Trigonal SbInTe2 from first principles

This crystal was built from ScInTe2 (R-3m; itself a constructed crystal) by replacing Sc by Sb.

Method
The geometry is from r2SCAN (VASP, 450 eV cutoff) under symmetry constraints. Values from PBEsol (VASP) and the machine-learned potential PET-OMAD-S follow a separate relaxation.

Computing times, on virtual CPUs of a shared Intel Xeon server
Method | k-points | One run
r2SCAN (VASP) | 10×10×10 | 3.5 min on 1 CPU
PBEsol (VASP) | 10×10×10 | 75 s on 1 CPU
PET-OMAD-S | n/a | under 1 s on 1 CPU
One run is the wall time to compute the 4-atom cell from scratch, at fixed geometry with those k-points, plus any analysis of its bands, orbitals and charges, which differs between methods.

The thermal expansion is from quasi-harmonic theory to first order, for the perfect crystal. Against 85 measured crystals, PBEsol's mean coefficient was typically 8% off in insulators and 12% in metals, mostly too low, and one time in ten a quarter off or more. The phonons were computed in supercells, with k-meshes of their own. The heat capacity is that of harmonic phonons and any free electrons at the static lattice, with the work of expansion. Against 97 measured crystals, PBEsol's heat capacity was typically 1.5% off, and one time in ten 5% or more.

Structure
data_SbInTe2
_symmetry_space_group_name_H-M 'R-3m'
_symmetry_Int_Tables_number 166
_cell_length_a 4.474
_cell_length_b 4.474
_cell_length_c 22.214
_cell_angle_alpha 90
_cell_angle_beta 90
_cell_angle_gamma 120
loop_
_atom_site_label
_atom_site_fract_x
_atom_site_fract_y
_atom_site_fract_z
Sb1 0 0 0
In1 0 0 0.5
Te1 0 0 0.2541

Stability
At 0 K, r2SCAN finds a vibration that is very soft or unstable, though PBEsol finds no imaginary vibration at the zone centre.

Properties
Property | Method and value
Formation energy (eV/atom) | r2SCAN gives −0.203, PBEsol gives −0.171
Volume per atom (Å³) | r2SCAN gives 32.09, PBEsol gives 30.80, PET-OMAD-S gives 30.54
Mean linear thermal expansion coefficient at 300 K (10⁻⁶/K) | PBEsol gives 18.9
Heat capacity at constant pressure at 300 K (J/(K·mol of atoms)) | PBEsol gives 25.3

It has no band gap in r2SCAN. BEEF-vdW in the program VASP disagrees on the volume per atom, giving 34.49 Å³.